Relaxed surfaces of STe4 (C2)

Miller indices refer to the conventional cell with roughly a = 13.6 Å, b = 4.4 Å, c = 16.4 Å, beta = 104.2°. A slab's termination, or an adsorbate's site, needn't be the most stable one. Unless it was free, the lattice is the bulk crystal's, which may come from another functional.

A (10-2) slab (9 S and 36 Te atoms), relaxed in r2SCAN+rVV10:
45
Lattice="4.4578 0 0 0 28.051 0 0 0 24.0697" pbc="T T F"
Te 4.002 13.232 7.12
Te 3.963 1.81 7.16
Te 3.931 24.621 7.183
Te 3.824 18.564 7.289
S 4.031 7.637 7.364
Te 1.087 5.835 8.005
Te 1.145 22.528 7.969
Te 1.318 11.303 8.108
S 0.758 16.841 8.284
Te 1.22 27.961 8.253
S 4.081 26.201 9.032
Te 3.824 3.856 9.089
Te 3.981 9.368 9.134
Te 3.79 20.633 9.117
Te 3.808 15.051 9.214
Te 1.666 1.993 11.05
Te 1.594 7.436 11.028
Te 1.605 18.778 11.044
Te 1.568 24.212 11.02
S 1.804 13.18 11.228
Te 3.374 11.402 11.978
S 2.961 22.468 12.035
Te 3.443 28.038 11.977
Te 3.374 5.482 12.092
Te 3.443 16.897 12.092
S 1.804 3.704 12.842
Te 1.594 9.449 13.041
Te 1.666 14.891 13.02
Te 1.605 26.157 13.026
Te 1.568 20.724 13.05
Te 3.808 1.834 14.856
Te 3.981 7.517 14.936
Te 3.824 13.029 14.981
S 4.081 18.735 15.038
Te 3.79 24.303 14.952
S 0.758 0.044 15.786
Te 1.22 16.974 15.817
Te 1.318 5.581 15.961
Te 1.087 11.05 16.065
Te 1.145 22.408 16.101
S 4.031 9.247 16.706
Te 3.824 26.372 16.781
Te 4.002 3.652 16.95
Te 3.963 15.074 16.91
Te 3.931 20.315 16.887

A (11-2) slab (9 S and 36 Te atoms), relaxed in r2SCAN+rVV10 with the first 15 atoms held:
45
Lattice="7.1513 0 0 -0.4465 17.528 0 0 0 24.1919" pbc="T T F"
Te 4.954 12.541 10.994
Te 6.586 5.522 11.078
Te 0.66 15.909 11.051
Te 2.357 8.859 11.182
S 3.911 1.877 11.304
Te 2.092 5.536 12.04
Te 3.32 16.1 12.005
Te 6.253 2.115 12.125
Te 0.416 12.672 12.08
S 4.63 9.01 12.196
S 3.708 13.783 12.695
Te 2.401 2.871 13.005
Te 5.169 6.803 13.195
Te 0.709 10.06 13.161
Te 6.357 17.07 13.198
Te 2.51 0.283 7.176
Te 6.313 14.352 7.228
Te 0.789 7.38 7.256
Te 3.821 10.678 7.318
S 5.286 3.65 7.445
Te 3.423 7.266 8.15
Te 1.775 14.408 8.109
Te 5.119 0.345 8.164
Te 0.479 3.875 8.211
S 6.03 10.762 8.34
S 5.043 15.548 8.919
Te 3.786 4.627 9.131
Te 2.127 11.815 9.232
Te 1.035 1.321 9.295
Te 6.516 8.527 9.344
Te 5.226 3.751 14.919
Te 3.629 10.803 14.896
Te 6.433 14.144 14.899
Te 0.928 7.109 15.08
S 2.609 0.187 15.234
Te 1.941 14.321 15.86
Te 0.736 3.848 15.973
S 3.234 7.204 16.045
Te 6.192 10.922 16.042
Te 4.958 0.379 16.082
S 2.376 12.048 16.584
Te 1.145 1.204 16.885
Te 3.842 5.062 16.988
Te 6.568 8.33 17.039
Te 5.081 15.371 17.048

A (20-3) slab (9 S and 36 Te atoms), relaxed in r2SCAN+rVV10:
45
Lattice="4.4578 0 0 -2.2289 22.7991 0 0 0 28.7077" pbc="T T F"
S -0.424 8.98 7.375
Te 1.13 7.05 7.735
Te 3.814 5.001 8.094
Te -0.488 14.519 8.062
Te 1.312 12.472 8.7
Te -0.645 19.702 9.072
Te -0.496 10.387 9.374
Te 1.64 2.845 9.794
S 0.743 17.844 9.775
Te 3.373 0.674 10.339
Te -0.68 15.954 10.439
Te 1.553 8.105 10.734
Te -0.654 21.431 11.221
Te 3.365 6.058 11.482
S 1.773 4.148 11.849
S 1.755 13.821 12.114
Te -1.139 11.941 12.463
Te 1.595 19.327 12.786
Te 1.536 9.852 13.136
Te 3.755 1.881 13.589
Te -1.02 17.325 13.569
Te 1.652 15.206 14.229
S 0.689 0.007 14.33
Te -0.582 7.613 14.51
Te 1.206 5.494 15.129
Te 1.538 20.929 15.091
Te -0.651 12.963 15.598
Te 3.822 3.472 15.894
Te 1.127 10.883 16.271
S -0.437 8.992 16.61
S -0.395 18.647 16.799
Te 1.201 16.754 17.202
Te 1.622 1.357 17.455
Te -0.581 14.703 18.007
Te 1.619 6.852 18.273
Te 1.182 22.127 18.345
S 3.039 4.948 18.899
Te -0.542 19.936 18.866
Te 1.852 12.41 19.375
Te 1.649 3.091 19.603
Te -0.808 10.317 20.037
Te 1.711 17.753 20.639
Te 1.865 8.256 20.661
Te -0.937 15.746 21.034
S 1.935 13.804 21.367

A (11-1) slab (9 S and 36 Te atoms), relaxed in r2SCAN+rVV10 with the first 15 atoms held:
45
Lattice="7.1513 0 0 -1.8359 16.2578 0 0 0 27.4232" pbc="T T F"
Te 1.107 0.017 11.881
Te 6.253 3.899 12.037
Te 5.169 8.708 11.962
Te 3.565 12.99 12.626
Te 2.401 4.843 12.712
Te 3.767 0.429 12.762
Te 6.804 1.656 13.69
Te 0.968 9.459 13.684
Te -0.974 13.376 13.65
S 2.318 14.601 13.982
Te 5.196 6.193 14.376
S 3.241 9.846 14.632
Te 0.703 6.435 15.307
Te -0.68 11.096 15.32
S 2.522 2.705 15.461
S 5.329 4.404 7.445
Te 2.585 1.039 7.721
Te 0.536 4.765 7.999
Te 4.986 13.932 8.499
Te 5.198 1.352 8.656
Te 3.878 5.906 8.794
Te 0.445 14.15 9.368
Te 2.423 10.229 9.512
Te 1.104 2.48 9.577
S 3.719 15.471 9.88
Te -0.697 6.944 10.141
S 4.65 10.59 10.427
Te 0.754 11.87 11.046
Te 2.088 7.198 11.174
S 3.906 3.436 11.353
Te 5.045 15.484 15.999
Te 3.736 7.901 16.112
Te 4.876 3.115 16.192
Te 2.244 12.301 16.751
Te 1.006 4.095 16.893
Te 0.558 15.943 16.891
Te -0.501 8.761 17.692
Te 5.494 0.923 17.796
Te 4.802 12.717 17.822
S 0.99 13.886 18.113
Te 3.902 5.549 18.532
S 1.813 9.166 18.579
Te -0.669 6.029 19.386
Te 5.197 10.398 19.376
Te 2.408 7.347 20.061
